Relaxed point defects in YSiTe3 (P-1)

Each is one defect in a periodic cell, named by the atoms that it adds and removes. Nearby atoms may have rearranged, and its site needn't be the most stable one. Unless it was free, the lattice is the bulk crystal's, which may come from another functional.

One Y vacancy (Si10Te30Y9, charge -3), relaxed in r2SCAN+rVV10:
49
Lattice="7.976 4.731 6.8381 10.6542 -6.6656 0.0031 7.6836 8.6008 -6.8288" pbc="T T T"
Te 10.632 5.362 -5.2
Te 7.056 7.512 -5.235
Te 14.152 3.101 -5.135
Si 8.972 6.746 -3.868
Si 12.286 0.076 -3.801
Si 16.468 6.611 -3.794
Y 9.403 3.192 -3.435
Y 13.213 5.376 -3.409
Y 20.389 5.371 -3.404
Y 5.712 5.582 -3.399
Y 13.495 9.759 -3.384
Si 13.515 1.904 -3.05
Si 10.097 8.591 -2.98
Te 11.498 -1.194 -1.716
Te 8.294 5.488 -1.73
Te 15.697 5.481 -1.713
Te 23.06 5.46 -1.71
Te 7.974 1.104 -1.601
Te 11.883 3.232 -1.602
Te 4.499 3.253 -1.598
Te 19.197 3.286 -1.625
Te 12.075 7.722 -1.626
Te 19.488 7.781 -1.584
Te 16.031 9.959 -1.568
Te 15.254 1.006 -1.53
Te 10.373 -3.138 1.521
Te 6.863 -1.106 1.599
Te 14.237 -1.133 1.619
Te 7.049 3.388 1.614
Te 14.419 3.376 1.576
Te 21.81 3.39 1.61
Te 18.307 5.547 1.59
Te 10.969 5.567 1.614
Te 3.26 1.171 1.73
Te 10.641 1.219 1.727
Te 18.05 1.179 1.712
Te 14.769 7.866 1.739
Si 12.896 4.752 3.04
Si 16.141 -1.913 3.057
Y 13.205 1.172 3.412
Y 20.622 1.25 3.437
Y 9.551 3.516 3.44
Y 16.936 3.511 3.404
Si 9.851 -0.07 3.796
Si 17.295 -0.043 3.807
Si 14.028 6.629 3.804
Te 12.141 3.526 5.132
Te 15.722 1.321 5.235
Te 19.207 -0.82 5.262

One Y vacancy (Si10Te30Y9, charge -2, atomic moments summing to 0.6 μB), relaxed in r2SCAN+rVV10:
49
Lattice="7.976 4.731 6.8381 10.6542 -6.6656 0.0031 7.6836 8.6008 -6.8288" pbc="T T T"
Te 7.054 7.465 -5.271
Te 10.641 5.355 -5.211
Te 14.243 3.142 -5.077
Si 8.963 6.72 -3.88
Si 12.306 0.073 -3.803
Si 16.426 6.623 -3.738
Y 9.403 3.176 -3.436
Y 13.183 5.412 -3.373
Y 20.417 5.405 -3.422
Y 5.719 5.517 -3.439
Y 13.498 9.782 -3.39
Si 13.513 1.909 -3.039
Si 10.083 8.59 -3.031
Te 11.535 -1.182 -1.707
Te 8.289 5.486 -1.741
Te 23.054 5.489 -1.726
Te 7.979 1.106 -1.589
Te 15.357 1.062 -1.58
Te 4.5 3.246 -1.599
Te 11.888 3.22 -1.588
Te 19.182 3.29 -1.647
Te 15.64 5.54 -1.641
Te 12.028 7.758 -1.617
Te 19.498 7.781 -1.586
Te 16.024 9.956 -1.558
Te 10.297 -3.268 1.619
Te 6.853 -1.11 1.613
Te 14.236 -1.109 1.571
Te 7.051 3.392 1.602
Te 14.432 3.386 1.58
Te 21.799 3.384 1.586
Te 10.968 5.557 1.61
Te 18.336 5.551 1.587
Te 3.255 1.183 1.707
Te 10.625 1.193 1.726
Te 18.051 1.187 1.713
Te 14.774 7.828 1.722
Si 16.14 -1.898 3.027
Si 12.89 4.745 3.041
Y 13.207 1.189 3.402
Y 20.621 1.232 3.44
Y 9.551 3.512 3.442
Y 16.946 3.516 3.418
Si 9.852 -0.068 3.813
Si 17.291 -0.036 3.805
Si 14.032 6.614 3.808
Te 12.137 3.518 5.134
Te 15.72 1.322 5.238
Te 19.196 -0.825 5.266

One Si vacancy (Si9Te30Y10, charge +2), relaxed in r2SCAN+rVV10:
49
Lattice="7.976 4.731 6.8381 10.6542 -6.6656 0.0031 7.6836 8.6008 -6.8288" pbc="T T T"
Te 10.507 5.245 -5.279
Te 7.1 7.33 -5.292
Te 14.25 3.213 -5.016
Si 12.311 0.056 -3.77
Si 9.013 6.633 -3.771
Te 16.286 6.461 -3.611
Y 16.899 2.912 -3.526
Y 12.865 5.466 -3.479
Y 9.341 3.073 -3.335
Y 5.673 5.359 -3.315
Y 13.46 9.861 -3.331
Si 13.462 1.92 -2.968
Si 10.16 8.517 -3.018
Te 11.549 -1.145 -1.669
Te 8.286 5.455 -1.658
Te 19.263 3.252 -1.576
Te 23.009 5.49 -1.628
Te 19.448 7.7 -1.557
Te 7.95 1.065 -1.512
Te 15.414 1.159 -1.548
Te 4.466 3.216 -1.501
Te 11.926 3.322 -1.536
Te 12.073 7.743 -1.532
Te 15.975 9.848 -1.523
Te 10.359 -3.426 1.457
Te 6.653 -1.071 1.539
Te 14.226 -1.097 1.629
Te 14.414 3.391 1.63
Te 21.836 3.398 1.649
Te 18.362 5.557 1.624
Te 3.252 1.13 1.715
Te 7.026 3.405 1.679
Te 10.925 5.537 1.674
Te 10.595 1.176 1.763
Te 18.027 1.155 1.788
Te 14.758 7.8 1.778
Si 16.121 -1.887 3.11
Si 12.858 4.734 3.091
Y 12.838 -3.169 3.409
Y 13.242 1.222 3.462
Y 20.601 1.235 3.482
Y 16.941 3.508 3.456
Y 9.52 3.551 3.514
Si 9.924 0.031 3.868
Si 17.262 -0.023 3.903
Si 14.003 6.59 3.887
Te 12.104 3.508 5.196
Te 15.695 1.349 5.321
Te 19.18 -0.8 5.372

One Si vacancy (Si9Te30Y10, charge -2), relaxed in r2SCAN+rVV10:
49
Lattice="7.976 4.731 6.8381 10.6542 -6.6656 0.0031 7.6836 8.6008 -6.8288" pbc="T T T"
Te 14.192 3.153 -5.161
Te 10.635 5.351 -5.243
Te 7.118 7.513 -5.245
Si 12.294 0.057 -3.783
Si 9.048 6.708 -3.827
Y 16.81 3.354 -3.499
Y 9.407 3.163 -3.426
Y 5.71 5.487 -3.41
Y 13.254 5.567 -3.442
Y 13.502 9.8 -3.406
Si 13.459 1.945 -3.055
Si 10.174 8.564 -3.015
Te 15.816 5.665 -1.783
Te 11.537 -1.194 -1.706
Te 8.29 5.482 -1.725
Te 23.079 5.497 -1.703
Te 19.237 7.63 -1.74
Te 15.997 9.595 -1.728
Te 7.968 1.122 -1.588
Te 15.409 1.211 -1.634
Te 4.488 3.263 -1.602
Te 11.934 3.333 -1.62
Te 19.262 3.261 -1.598
Te 12.064 7.758 -1.561
Te 14.249 -1.087 1.572
Te 14.378 3.336 1.631
Te 7.049 3.41 1.608
Te 21.823 3.406 1.613
Te 10.901 5.458 1.646
Te 18.345 5.549 1.599
Te 10.309 -2.921 1.738
Te 3.229 1.171 1.713
Te 18.022 1.189 1.735
Te 14.775 7.864 1.718
Te 7.075 -0.96 1.751
Te 10.496 1.006 1.791
Si 16.137 -1.894 3.027
Si 12.853 4.725 3.066
Y 12.809 -3.128 3.417
Si 9.312 -0.968 3.419
Y 20.601 1.183 3.421
Y 16.905 3.507 3.437
Y 13.055 1.102 3.452
Y 9.5 3.314 3.508
Si 17.263 -0.037 3.838
Si 14.018 6.612 3.794
Te 12.119 3.516 5.17
Te 19.192 -0.844 5.256
Te 15.676 1.32 5.253

One Si vacancy (Si9Te30Y10, charge -4), relaxed in r2SCAN+rVV10:
49
Lattice="7.976 4.731 6.8381 10.6542 -6.6656 0.0031 7.6836 8.6008 -6.8288" pbc="T T T"
Te 10.622 5.353 -5.242
Te 7.114 7.541 -5.228
Te 14.188 3.13 -5.145
Si 12.292 0.056 -3.771
Si 9.053 6.728 -3.834
Y 9.418 3.181 -3.438
Y 16.79 3.401 -3.449
Y 5.721 5.505 -3.432
Y 13.287 5.573 -3.433
Y 13.569 9.766 -3.415
Si 13.454 1.941 -3.044
Si 10.186 8.586 -3.021
Te 11.532 -1.198 -1.699
Te 8.289 5.486 -1.729
Te 23.068 5.479 -1.724
Te 15.722 5.558 -1.721
Te 19.409 7.678 -1.66
Te 15.951 9.8 -1.658
Te 7.973 1.13 -1.597
Te 15.379 1.153 -1.623
Te 19.263 3.248 -1.578
Te 4.497 3.272 -1.613
Te 11.901 3.306 -1.623
Te 12.064 7.759 -1.563
Te 14.247 -1.087 1.572
Te 7.049 3.428 1.587
Te 14.41 3.363 1.634
Te 21.816 3.398 1.624
Te 10.932 5.518 1.633
Te 18.341 5.54 1.61
Te 10.354 -3.128 1.673
Te 6.902 -1.014 1.671
Te 10.589 1.113 1.729
Te 3.242 1.195 1.735
Te 18.025 1.182 1.741
Te 14.78 7.868 1.711
Si 16.124 -1.914 3.031
Si 12.858 4.729 3.055
Y 12.743 -3.093 3.425
Si 9.311 -0.965 3.417
Y 13.02 1.095 3.444
Y 20.591 1.165 3.443
Y 16.894 3.489 3.449
Y 9.52 3.266 3.46
Si 17.259 -0.058 3.845
Si 14.021 6.613 3.783
Te 19.198 -0.872 5.238
Te 12.12 3.54 5.155
Te 15.688 1.316 5.251

One Si vacancy (Si9Te30Y10, charge +1, atomic moments summing to 0.6 μB), relaxed in r2SCAN+rVV10:
49
Lattice="7.976 4.731 6.8381 10.6542 -6.6656 0.0031 7.6836 8.6008 -6.8288" pbc="T T T"
Te 7.101 7.364 -5.258
Te 10.511 5.257 -5.243
Te 14.228 3.174 -5.049
Te 16.224 6.438 -3.955
Si 9.016 6.652 -3.752
Si 12.316 0.055 -3.731
Y 16.91 3.019 -3.534
Y 12.951 5.523 -3.502
Y 20.52 5.431 -3.371
Y 9.362 3.104 -3.31
Y 5.683 5.399 -3.3
Y 13.443 9.851 -3.309
Si 13.473 1.93 -2.961
Si 10.155 8.533 -2.988
Te 11.571 -1.177 -1.641
Te 8.284 5.468 -1.635
Te 23.032 5.507 -1.604
Te 19.389 7.683 -1.56
Te 15.981 9.823 -1.554
Te 7.96 1.082 -1.494
Te 15.438 1.205 -1.543
Te 4.467 3.224 -1.504
Te 19.265 3.246 -1.526
Te 11.954 3.356 -1.541
Te 12.051 7.741 -1.495
Te 10.616 -3.596 1.424
Te 6.285 -0.9 1.456
Te 10.949 5.535 1.647
Te 14.236 -1.087 1.661
Te 3.217 1.148 1.74
Te 7.009 3.398 1.673
Te 14.428 3.371 1.666
Te 21.843 3.414 1.673
Te 18.366 5.564 1.669
Te 10.631 1.132 1.765
Te 18.022 1.171 1.803
Te 14.767 7.82 1.799
Si 16.131 -1.886 3.123
Si 12.863 4.739 3.091
Y 13.223 1.198 3.511
Y 20.611 1.212 3.47
Y 9.528 3.481 3.453
Y 16.948 3.511 3.499
Si 9.834 -0.107 3.81
Si 17.276 -0.029 3.915
Si 14.012 6.594 3.895
Te 12.073 3.515 5.172
Te 19.221 -0.871 5.293
Te 15.721 1.343 5.365

One Si vacancy (Si9Te30Y10, charge -1, atomic moments summing to 0.6 μB), relaxed in r2SCAN+rVV10:
49
Lattice="7.976 4.731 6.8381 10.6542 -6.6656 0.0031 7.6836 8.6008 -6.8288" pbc="T T T"
Te 10.588 5.336 -5.258
Te 7.113 7.498 -5.268
Te 14.188 3.144 -5.161
Si 12.303 0.049 -3.791
Si 9.026 6.703 -3.821
Y 16.82 3.309 -3.528
Y 13.158 5.527 -3.467
Y 9.385 3.156 -3.402
Y 5.703 5.483 -3.408
Si 16.991 7.629 -3.411
Y 13.482 9.822 -3.369
Si 13.465 1.933 -3.05
Si 10.167 8.559 -3.026
Te 15.77 5.692 -1.854
Te 19.232 7.657 -1.787
Te 11.538 -1.189 -1.709
Te 8.279 5.481 -1.711
Te 23.066 5.519 -1.686
Te 16.013 9.59 -1.732
Te 7.947 1.094 -1.58
Te 15.419 1.22 -1.628
Te 4.487 3.273 -1.591
Te 11.936 3.319 -1.606
Te 19.265 3.269 -1.609
Te 12.051 7.742 -1.565
Te 14.259 -1.071 1.577
Te 7.046 3.401 1.62
Te 14.377 3.351 1.615
Te 21.826 3.396 1.603
Te 10.893 5.448 1.639
Te 18.364 5.577 1.592
Te 10.3 -2.919 1.741
Te 3.245 1.153 1.697
Te 18.032 1.189 1.723
Te 14.773 7.859 1.719
Te 7.074 -0.982 1.789
Te 10.542 0.977 1.87
Si 16.143 -1.889 3.036
Si 12.848 4.736 3.061
Y 12.83 -3.151 3.382
Y 20.609 1.186 3.419
Y 16.926 3.514 3.413
Y 13.156 1.145 3.476
Y 9.49 3.362 3.54
Si 17.283 -0.032 3.832
Si 14.009 6.621 3.801
Te 12.124 3.525 5.171
Te 19.197 -0.827 5.278
Te 15.722 1.334 5.27

One Si vacancy (Si9Te30Y10, charge -3, atomic moments summing to 0.6 μB), relaxed in r2SCAN+rVV10:
49
Lattice="7.976 4.731 6.8381 10.6542 -6.6656 0.0031 7.6836 8.6008 -6.8288" pbc="T T T"
Te 10.634 5.354 -5.241
Te 7.115 7.53 -5.237
Te 14.189 3.148 -5.15
Si 12.292 0.056 -3.778
Si 9.05 6.718 -3.833
Y 16.799 3.385 -3.469
Y 9.413 3.173 -3.435
Y 5.715 5.496 -3.425
Y 13.278 5.577 -3.434
Y 13.531 9.786 -3.409
Si 13.453 1.943 -3.051
Si 10.179 8.576 -3.023
Te 11.534 -1.196 -1.702
Te 8.288 5.484 -1.73
Te 23.075 5.487 -1.706
Te 15.773 5.617 -1.747
Te 19.312 7.648 -1.707
Te 15.976 9.68 -1.699
Te 7.973 1.129 -1.592
Te 15.391 1.18 -1.631
Te 4.496 3.271 -1.608
Te 11.918 3.322 -1.622
Te 19.264 3.256 -1.59
Te 12.062 7.76 -1.564
Te 14.249 -1.089 1.575
Te 14.393 3.347 1.632
Te 7.047 3.418 1.601
Te 21.816 3.398 1.618
Te 10.92 5.489 1.642
Te 18.34 5.542 1.604
Te 10.332 -3.007 1.711
Te 6.999 -0.978 1.717
Te 3.236 1.183 1.719
Te 18.024 1.186 1.741
Te 14.776 7.864 1.712
Te 10.54 1.054 1.753
Si 16.131 -1.905 3.035
Si 12.858 4.727 3.061
Y 12.78 -3.113 3.422
Si 9.311 -0.967 3.417
Y 13.031 1.093 3.444
Y 20.597 1.172 3.436
Y 16.897 3.497 3.445
Y 9.511 3.282 3.479
Si 17.262 -0.049 3.844
Si 14.021 6.613 3.789
Te 19.196 -0.861 5.248
Te 12.12 3.524 5.161
Te 15.677 1.315 5.251

One Te vacancy (Si10Te29Y10, charge +2), relaxed in r2SCAN+rVV10:
49
Lattice="7.976 4.731 6.8381 10.6542 -6.6656 0.0031 7.6836 8.6008 -6.8288" pbc="T T T"
Te 14.141 3.228 -5.258
Te 10.483 5.375 -5.188
Te 17.561 0.812 -5.072
Si 16.4 6.791 -3.811
Si 12.507 -0.223 -3.682
Si 8.931 6.723 -3.717
Si 12.67 2.054 -3.643
Y 16.837 3.402 -3.6
Y 5.732 5.137 -3.506
Y 13.054 5.551 -3.442
Y 9.387 3.219 -3.255
Si 10.106 8.593 -2.983
Te 15.653 5.478 -1.746
Te 23.076 5.532 -1.697
Te 11.646 -1.298 -1.622
Te 4.512 3.162 -1.574
Te 11.965 3.232 -1.576
Te 19.162 3.334 -1.607
Te 8.14 5.503 -1.636
Te 12.036 7.793 -1.559
Te 19.483 7.8 -1.553
Te 8.031 1.063 -1.53
Te 15.987 9.952 -1.542
Te 10.329 -3.105 1.53
Te 14.251 -1.084 1.544
Te 21.854 3.246 1.527
Te 6.795 -1.047 1.577
Te 7.052 3.392 1.59
Te 14.551 3.366 1.603
Te 11.029 5.471 1.559
Te 3.187 1.182 1.748
Te 10.661 1.185 1.732
Te 18.076 1.207 1.724
Te 18.617 5.717 1.711
Te 14.878 7.7 1.708
Si 16.155 -1.884 3.005
Si 12.928 4.687 3.028
Y 12.856 -3.082 3.431
Y 20.626 1.049 3.422
Y 13.25 1.203 3.427
Y 5.798 1.256 3.436
Y 9.553 3.48 3.435
Y 17.023 3.499 3.486
Si 17.303 -0.033 3.817
Si 14.085 6.525 3.841
Si 9.884 0.013 3.851
Te 12.147 3.51 5.132
Te 19.186 -0.887 5.285
Te 15.768 1.35 5.262

One Te vacancy (Si10Te29Y10, charge -2), loosely relaxed in r2SCAN+rVV10:
49
Lattice="7.976 4.731 6.8381 10.6542 -6.6656 0.0031 7.6836 8.6008 -6.8288" pbc="T T T"
Te 14.177 3.039 -5.157
Te 10.688 5.386 -5.219
Te 7.114 7.571 -5.22
Si 16.651 6.157 -3.907
Si 12.273 0.037 -3.77
Si 9.064 6.732 -3.847
Y 9.436 3.219 -3.455
Y 13.509 5.543 -3.508
Y 16.755 3.398 -3.449
Y 5.711 5.528 -3.421
Y 20.342 5.489 -3.344
Si 13.431 1.91 -3.031
Si 10.188 8.578 -3.015
Te 22.989 5.444 -1.756
Te 11.525 -1.214 -1.683
Te 11.93 3.359 -1.651
Te 8.294 5.514 -1.742
Te 12.145 7.751 -1.658
Te 15.966 9.814 -1.683
Te 7.983 1.17 -1.605
Te 15.382 1.18 -1.619
Te 19.265 3.238 -1.578
Te 4.477 3.298 -1.602
Te 15.782 5.496 -1.475
Te 19.469 7.785 -1.519
Te 6.928 -0.957 1.514
Te 14.142 -1.09 1.627
Te 21.804 3.396 1.615
Te 7.036 3.464 1.587
Te 10.937 5.529 1.623
Te 18.33 5.536 1.605
Te 18 1.207 1.732
Te 3.121 1.277 1.718
Te 14.411 3.382 1.658
Te 14.765 7.899 1.728
Te 10.644 1.126 1.774
Si 16.088 -1.904 3.031
Si 12.865 4.779 3.069
Y 5.832 1.157 3.307
Y 20.592 1.203 3.417
Y 13.164 1.213 3.511
Y 9.518 3.438 3.473
Y 16.92 3.532 3.464
Si 9.803 -0.373 3.732
Si 17.231 -0.032 3.821
Si 14.022 6.665 3.806
Te 19.17 -0.815 5.245
Te 12.104 3.585 5.171
Te 15.74 1.348 5.319

One Te vacancy (Si10Te29Y10, charge +1, atomic moments summing to 0.5 μB), loosely relaxed in r2SCAN+rVV10:
49
Lattice="7.976 4.731 6.8381 10.6542 -6.6656 0.0031 7.6836 8.6008 -6.8288" pbc="T T T"
Te 14.173 3.232 -5.191
Te 10.547 5.402 -5.229
Te 17.612 0.822 -5.072
Si 12.287 -0.037 -3.825
Si 16.407 6.788 -3.808
Si 8.983 6.699 -3.738
Si 12.526 2.245 -3.581
Y 16.832 3.391 -3.579
Y 5.793 5.125 -3.539
Y 9.564 3.087 -3.404
Y 13.068 5.536 -3.409
Y 13.493 9.842 -3.379
Si 10.133 8.576 -2.994
Te 11.632 -1.19 -1.682
Te 8.214 5.401 -1.713
Te 15.676 5.486 -1.733
Te 23.073 5.508 -1.679
Te 4.546 3.182 -1.596
Te 19.189 3.302 -1.611
Te 8.068 1.071 -1.547
Te 12.052 7.808 -1.54
Te 19.474 7.768 -1.544
Te 15.999 9.95 -1.537
Te 11.982 3.363 -1.422
Te 10.333 -3.114 1.54
Te 18.273 5.4 1.531
Te 14.264 -1.097 1.563
Te 6.803 -1.044 1.585
Te 14.493 3.325 1.618
Te 7.058 3.378 1.601
Te 21.855 3.385 1.588
Te 11.016 5.528 1.616
Te 3.218 1.185 1.744
Te 10.658 1.199 1.742
Te 18.073 1.153 1.735
Te 14.883 7.668 1.683
Si 16.164 -1.908 3.03
Si 12.922 4.69 3.047
Y 12.86 -3.102 3.436
Y 13.235 1.188 3.448
Y 20.633 1.165 3.43
Y 9.558 3.508 3.451
Y 16.981 3.452 3.491
Si 17.312 -0.057 3.836
Si 14.117 6.517 3.838
Si 9.892 0.009 3.852
Te 12.146 3.511 5.154
Te 19.222 -0.846 5.294
Te 15.736 1.281 5.281

One Te vacancy (Si10Te29Y10, charge -1, atomic moments summing to 0.5 μB), loosely relaxed in r2SCAN+rVV10:
49
Lattice="7.976 4.731 6.8381 10.6542 -6.6656 0.0031 7.6836 8.6008 -6.8288" pbc="T T T"
Te 14.162 3.105 -5.159
Te 10.625 5.39 -5.238
Te 7.09 7.582 -5.224
Si 16.639 6.229 -3.884
Si 12.278 0.049 -3.803
Si 9.029 6.744 -3.834
Y 9.394 3.204 -3.439
Y 16.705 3.324 -3.415
Y 5.7 5.508 -3.423
Y 13.268 5.513 -3.449
Y 20.557 5.515 -3.298
Si 13.42 1.925 -3.042
Si 10.165 8.604 -3.038
Te 11.539 -1.193 -1.711
Te 8.28 5.525 -1.728
Te 23.127 5.452 -1.723
Te 7.962 1.148 -1.591
Te 15.35 1.17 -1.609
Te 4.472 3.297 -1.603
Te 11.888 3.316 -1.621
Te 19.248 3.316 -1.616
Te 15.665 5.5 -1.554
Te 12.096 7.788 -1.636
Te 15.987 9.805 -1.649
Te 19.504 7.765 -1.514
Te 7.006 -1.12 1.582
Te 14.188 -1.082 1.617
Te 7.057 3.43 1.566
Te 14.405 3.385 1.643
Te 21.812 3.419 1.583
Te 10.93 5.518 1.603
Te 18.323 5.558 1.597
Te 18.008 1.212 1.713
Te 3.18 1.276 1.71
Te 14.757 7.888 1.722
Te 10.635 1.099 1.782
Si 16.145 -1.898 3.013
Si 12.855 4.775 3.059
Y 5.869 1.14 3.312
Y 20.601 1.211 3.393
Y 16.922 3.532 3.449
Y 13.175 1.217 3.501
Y 9.524 3.445 3.473
Si 9.829 -0.333 3.775
Si 17.269 -0.024 3.81
Si 14.011 6.653 3.808
Te 19.196 -0.807 5.249
Te 12.109 3.579 5.171
Te 15.755 1.334 5.302

One interstitial Y atom (Si10Te30Y11, charge +3), loosely relaxed in r2SCAN+rVV10:
51
Lattice="7.976 4.731 6.8381 10.6542 -6.6656 0.0031 7.6836 8.6008 -6.8288" pbc="T T T"
Te 10.65 5.434 -5.259
Te 7.111 7.542 -5.226
Te 14.209 3.181 -5.069
Si 12.324 0.125 -3.966
Si 9.042 6.742 -3.806
Si 16.389 6.677 -3.558
Y 9.406 3.252 -3.543
Y 5.727 5.445 -3.429
Y 16.712 3.039 -3.28
Y 13.024 5.385 -3.274
Y 20.575 5.478 -3.307
Y 13.468 9.928 -3.26
Si 13.432 1.915 -3.006
Si 10.187 8.59 -2.992
Te 11.593 -1.227 -1.881
Te 8.018 1.096 -1.782
Te 8.298 5.467 -1.735
Te 4.509 3.238 -1.584
Te 11.798 3.182 -1.567
Te 19.272 3.298 -1.565
Te 15.614 5.399 -1.559
Te 23.115 5.619 -1.604
Te 15.279 1.019 -1.537
Te 12.095 7.786 -1.538
Te 19.544 7.827 -1.526
Te 16.008 9.982 -1.463
Y 9.201 -1.055 -0.019
Te 14.361 3.344 1.487
Te 21.861 3.417 1.549
Te 10.92 5.453 1.533
Te 18.389 5.658 1.455
Te 14.242 -1.117 1.594
Te 18.131 1.094 1.598
Te 7.037 3.389 1.628
Te 14.747 7.838 1.682
Te 10.287 -3.284 1.754
Te 6.769 -1.081 1.768
Te 10.554 1.138 1.776
Te 3.282 1.247 1.77
Y 16.979 3.501 3.027
Si 12.841 4.7 2.982
Si 16.159 -1.868 3.057
Y 20.713 1.139 3.303
Y 13.222 1.192 3.374
Y 9.486 3.564 3.5
Si 13.923 6.613 3.727
Si 17.398 -0.022 3.754
Si 9.856 -0.037 3.984
Te 15.788 1.421 5.138
Te 12.129 3.491 5.091
Te 19.252 -0.739 5.291

One interstitial Y atom (Si10Te30Y11, charge +2, atomic moments summing to 0.6 μB), relaxed in r2SCAN+rVV10:
51
Lattice="7.976 4.731 6.8381 10.6542 -6.6656 0.0031 7.6836 8.6008 -6.8288" pbc="T T T"
Te 10.646 5.428 -5.253
Te 7.112 7.546 -5.223
Te 14.203 3.164 -5.072
Si 9.039 6.736 -3.803
Si 16.394 6.669 -3.584
Y 9.385 3.226 -3.545
Y 5.711 5.443 -3.426
Y 16.707 3.059 -3.287
Y 13.034 5.374 -3.279
Y 20.564 5.484 -3.313
Y 13.478 9.911 -3.272
Si 13.409 1.876 -3.024
Si 10.181 8.588 -2.994
Te 11.714 -1.247 -1.775
Te 7.982 1.106 -1.806
Te 8.295 5.464 -1.735
Te 11.8 3.171 -1.573
Te 4.47 3.256 -1.586
Te 19.269 3.294 -1.561
Te 15.616 5.406 -1.558
Te 23.109 5.597 -1.614
Te 15.283 1.03 -1.55
Te 12.091 7.778 -1.545
Te 19.559 7.845 -1.546
Te 16.014 9.974 -1.473
Y 9.212 -1.062 -0.102
Te 18.384 5.656 1.445
Te 14.429 3.383 1.514
Te 21.862 3.418 1.539
Te 10.92 5.458 1.533
Te 14.239 -1.115 1.6
Te 18.094 1.118 1.61
Te 7.033 3.383 1.621
Te 10.29 -3.286 1.742
Te 14.726 7.852 1.666
Te 6.777 -1.097 1.758
Te 10.559 1.144 1.77
Te 3.281 1.243 1.769
Si 20.257 4.8 2.889
Si 12.854 4.713 2.974
Si 16.159 -1.871 3.056
Y 17.05 3.549 3.188
Y 20.684 1.169 3.302
Y 13.241 1.236 3.356
Y 9.503 3.568 3.49
Si 13.902 6.646 3.731
Si 17.388 -0.019 3.756
Si 9.86 -0.043 3.963
Te 12.137 3.51 5.097
Te 15.757 1.366 5.164
Te 19.241 -0.752 5.288

One interstitial Si atom (Si11Te30Y10, charge +2), relaxed in r2SCAN+rVV10:
51
Lattice="7.976 4.731 6.8381 10.6542 -6.6656 0.0031 7.6836 8.6008 -6.8288" pbc="T T T"
Te 10.618 5.405 -5.259
Te 7.137 7.54 -5.245
Te 14.173 3.106 -5.091
Si 12.288 0.011 -3.751
Si 9.038 6.721 -3.797
Si 16.478 6.712 -3.784
Y 9.444 3.243 -3.466
Y 16.754 3.172 -3.388
Y 13.091 5.425 -3.371
Y 5.761 5.543 -3.425
Y 20.43 5.493 -3.327
Y 13.463 9.783 -3.321
Si 13.439 1.883 -2.989
Si 10.157 8.555 -2.928
Te 11.515 -1.233 -1.68
Te 7.94 1.103 -1.652
Te 8.3 5.48 -1.698
Te 15.675 5.518 -1.696
Te 23.039 5.468 -1.665
Te 15.369 1.106 -1.551
Te 4.544 3.207 -1.625
Te 11.872 3.253 -1.556
Te 16.004 9.951 -1.562
Te 19.253 3.273 -1.519
Te 12.088 7.752 -1.522
Te 19.481 7.824 -1.512
Si 5.785 1.271 0.078
Te 10.305 -3.26 1.587
Te 6.823 -1.115 1.6
Te 14.168 -1.12 1.584
Te 14.447 3.349 1.555
Te 7.033 3.395 1.593
Te 10.913 5.534 1.564
Te 14.834 7.949 1.633
Te 18.02 1.103 1.698
Te 21.834 3.354 1.673
Te 18.326 5.538 1.66
Te 3.158 1.22 1.776
Te 10.669 1.227 1.753
Si 12.887 4.756 2.925
Si 16.039 -1.928 3.046
Y 20.551 1.168 3.434
Y 16.956 3.406 3.401
Y 13.242 1.212 3.459
Y 9.591 3.513 3.484
Si 14.044 6.65 3.608
Si 17.27 -0.099 3.806
Si 9.9 -0.006 3.836
Te 12.202 3.661 5.138
Te 19.17 -0.872 5.28
Te 15.733 1.278 5.273

One interstitial Si atom (Si11Te30Y10, charge +4), relaxed in r2SCAN+rVV10:
51
Lattice="7.976 4.731 6.8381 10.6542 -6.6656 0.0031 7.6836 8.6008 -6.8288" pbc="T T T"
Te 7.161 7.546 -5.354
Te 10.576 5.306 -5.305
Te 14.207 3.152 -5.123
Si 12.286 0.113 -3.84
Si 9.095 6.635 -3.812
Si 16.264 6.716 -3.676
Y 9.352 3.122 -3.417
Y 13.022 5.425 -3.42
Y 16.644 3.171 -3.298
Y 13.694 9.765 -3.343
Y 5.626 5.363 -3.211
Si 13.413 1.958 -3.004
Si 10.098 8.557 -2.988
Te 11.562 -1.122 -1.735
Te 23.109 5.375 -1.697
Te 8.293 5.523 -1.708
Te 7.946 1.12 -1.565
Te 11.848 3.302 -1.56
Te 19.239 3.307 -1.6
Te 15.591 5.492 -1.616
Te 12.053 7.801 -1.623
Te 16.115 9.814 -1.578
Te 15.335 1.143 -1.547
Te 4.434 3.219 -1.524
Te 19.56 7.77 -1.528
Si 11.252 -5.505 0.838
Te 10.375 -3.159 1.542
Te 6.823 -1.134 1.545
Te 18.335 5.57 1.549
Te 14.285 -1.134 1.599
Te 10.727 1.04 1.647
Te 3.052 1.131 1.578
Te 7.046 3.34 1.591
Te 14.421 3.433 1.573
Te 21.924 3.538 1.588
Te 10.866 5.569 1.654
Te 14.713 7.933 1.748
Te 18.023 1.157 1.76
Si 12.865 4.78 3.024
Si 16.173 -1.965 3.062
Y 20.675 1.411 3.319
Y 9.66 3.308 3.313
Y 13.311 1.224 3.402
Y 16.939 3.56 3.418
Y 12.879 -3.063 3.5
Si 10.022 -0.136 3.77
Si 17.179 -0.008 3.827
Si 14.005 6.638 3.836
Te 12.146 3.502 5.108
Te 8.674 5.821 5.109
Te 15.747 1.35 5.333
